Relaxed surfaces of HfNiAs2Nd2F4 (P3m1)

Miller indices refer to the conventional cell with roughly a = 4.1 Å, c = 11.2 Å. A slab's termination, or an adsorbate's site, needn't be the most stable one. Unless it was free, the lattice is the bulk crystal's, which may come from another functional.

A (0001) slab (2 As, 4 F, 1 Hf, 2 Nd and 1 Ni atoms), relaxed in r2SCAN with the first 4 atoms held:
10
Lattice="4.0706 0 0 -2.0353 3.5252 0 0 0 24.3793" pbc="T T F"
F 0 2.35 10.195
F 0 0 11.041
Nd 2.035 1.175 11.258
As 0 2.35 13.421
F 0 0 7.689
Nd 0 2.35 7.83
F 2.035 1.175 8.792
Hf 0 0 14.844
Ni 0 2.35 15.858
As 2.035 1.175 16.479

A (11-20) slab (12 As, 24 F, 6 Hf, 12 Nd and 6 Ni atoms), relaxed in r2SCAN:
60
Lattice="7.0504 0 0 0 11.1343 0 0 0 25.6964" pbc="T T F"
F 3.142 7.482 7.497
F 3.796 4.171 7.55
F 5.862 6.442 7.62
As 5.785 9.785 7.603
F 1.066 5.179 7.683
As 1.308 1.607 7.769
Ni 5.956 1.037 7.88
Nd 0.931 7.534 7.914
Hf 3.558 0.077 8.028
Nd 6.008 4.036 7.977
Nd 4.509 7.606 9.448
Nd 2.499 4.027 9.476
F 4.775 5.223 9.739
F 2.25 6.459 9.706
As 4.72 1.819 9.798
As 2.3 9.712 9.807
Hf 7.048 11.124 9.765
F 0.12 4.116 9.901
F 6.884 7.297 9.86
Ni 2.378 1.084 9.963
F 3.502 4.118 11.676
F 3.549 7.362 11.662
Ni 5.845 1.031 11.781
As 5.839 9.693 11.776
As 1.136 1.776 11.894
Nd 5.893 4.088 11.95
F 1.123 5.159 11.932
Nd 1.144 7.504 11.924
Hf 3.512 11.108 11.924
F 5.936 6.482 11.983
Nd 2.367 4.088 13.747
F 2.411 6.482 13.714
As 4.661 1.776 13.803
F 4.648 5.159 13.765
Nd 4.669 7.504 13.772
Hf 7.037 11.108 13.772
Ni 2.32 1.031 13.915
As 2.314 9.693 13.92
F 7.027 4.118 14.021
F 0.024 7.362 14.035
Ni 5.903 1.084 15.734
F 3.645 4.116 15.796
F 3.359 7.297 15.837
As 1.195 1.819 15.898
As 5.825 9.712 15.889
Hf 3.523 11.124 15.932
F 1.25 5.223 15.958
F 5.775 6.459 15.99
Nd 6.024 4.027 16.221
Nd 0.984 7.606 16.248
Hf 0.033 0.077 17.668
Nd 2.483 4.036 17.72
Ni 2.431 1.037 17.816
Nd 4.457 7.534 17.782
As 4.833 1.607 17.928
F 4.591 5.179 18.013
F 0.271 4.171 18.146
F 2.337 6.442 18.076
As 2.26 9.785 18.093
F 6.667 7.482 18.199

A (0001) slab (4 As, 8 F, 2 Hf, 4 Nd and 2 Ni atoms), relaxed in r2SCAN with the first 6 atoms held:
20
Lattice="4.0706 0 0 0 7.0504 0 0 0 26.6543" pbc="T T F"
F 0 2.35 12.47
F 2.035 5.875 12.47
F 0 0 13.316
F 2.035 3.525 13.316
Nd 2.035 1.175 13.533
Nd 0 4.7 13.533
As 2.035 0.673 7.946
F 2.035 3.593 9.508
Nd 0 2.139 9.918
Nd 2.035 5.834 10.106
F 0 6.933 10.576
F 0 4.502 10.969
F 2.035 1.356 11.193
As 0 2.313 15.733
As 2.035 5.908 15.685
Hf 2.035 3.599 17.079
Hf 0 6.995 17.081
Ni 0 2.424 18.077
Ni 2.035 5.876 18.134
As 0 4.744 18.782

A (10-12) slab (8 As, 16 F, 4 Hf, 8 Nd and 4 Ni atoms), relaxed in r2SCAN with the first 20 atoms held:
40
Lattice="4.0706 0 0 0 13.1788 0 0 0 29.7583" pbc="T T F"
F 2.035 4.306 12.461
F 0 2.963 13.001
Ni 2.035 9.651 13.063
F 2.035 1.22 13.288
F 0 12.879 13.717
Hf 2.035 7.517 14.493
As 0 9.648 14.452
Nd 2.035 3.232 14.562
As 0 5.688 14.726
Nd 2.035 12.199 14.676
F 0 2.42 15.439
F 2.035 1.077 15.979
Ni 0 7.765 16.042
F 0 12.513 16.266
F 2.035 10.993 16.695
As 2.035 7.762 17.43
Nd 0 1.346 17.54
Hf 0 5.631 17.472
As 2.035 3.802 17.705
Nd 0 10.313 17.655
F 0 3.024 7.77
Nd 2.035 3.155 8.983
F 2.035 5.096 9.884
F 0 3.156 10.316
F 2.035 1.398 10.377
As 2.035 11.532 11.428
As 2.035 7.717 11.622
Hf 0 9.603 11.64
Nd 0 0.777 11.782
Nd 0 5.463 11.847
F 2.035 0.518 18.421
F 0 12.353 18.924
Ni 2.035 5.908 18.987
F 2.035 10.647 19.213
Hf 2.035 3.644 20.311
As 0 5.84 20.326
Nd 2.035 12.601 20.495
As 0 1.883 20.786
F 0 11.857 21.448
Ni 0 4.038 21.74

A (10-13) slab (10 As, 20 F, 5 Hf, 10 Nd and 5 Ni atoms), relaxed in r2SCAN with the first 16 atoms held:
50
Lattice="4.0706 0 0 2.0353 15.3563 0 0 0 28.0746" pbc="T T F"
Nd 2.035 10.199 12.167
Ni 4.071 5.585 12.647
Nd 2.035 14.354 12.872
As 2.035 1.375 13.51
Hf 4.071 3.214 13.636
F 4.071 13.387 13.575
F 4.071 10.199 13.788
F 2.035 11.965 13.844
F 2.035 8.625 13.914
As 2.035 5.313 14.008
Nd 4.071 7.771 14.723
Ni 2.035 3.157 15.203
Nd 4.071 11.926 15.428
F 2.035 10.96 16.131
As 2.035 14.304 16.066
Hf 2.035 0.786 16.192
F 2.035 3.182 7.48
Nd 4.071 4.106 8.099
As 2.035 6.352 8.369
F 2.035 13.053 8.537
F 4.071 1.827 8.755
Hf 4.071 8.257 8.772
F 4.071 14.865 8.765
As 2.035 10.009 8.899
Nd 4.071 12.634 9.537
Nd 2.035 1.245 10.105
Ni 2.035 7.963 10.259
F 4.071 0.442 10.956
As 4.071 3.796 10.97
Hf 2.035 5.633 11.118
F 2.035 12.67 11.187
F 4.071 14.383 11.307
F 4.071 11.117 11.395
As 4.071 7.724 11.539
F 2.035 7.773 16.31
F 4.071 9.492 16.425
As 4.071 2.879 16.515
F 4.071 6.191 16.452
Nd 2.035 5.559 17.509
Ni 4.071 0.738 17.716
Nd 2.035 9.453 18.075
Hf 2.035 13.631 18.598
As 4.071 11.926 18.714
F 4.071 5.2 18.781
F 2.035 7.275 18.871
F 4.071 8.936 19.02
As 2.035 0.597 19.155
Nd 4.071 2.901 19.415
F 2.035 3.975 19.54
Ni 4.071 13.86 20.06
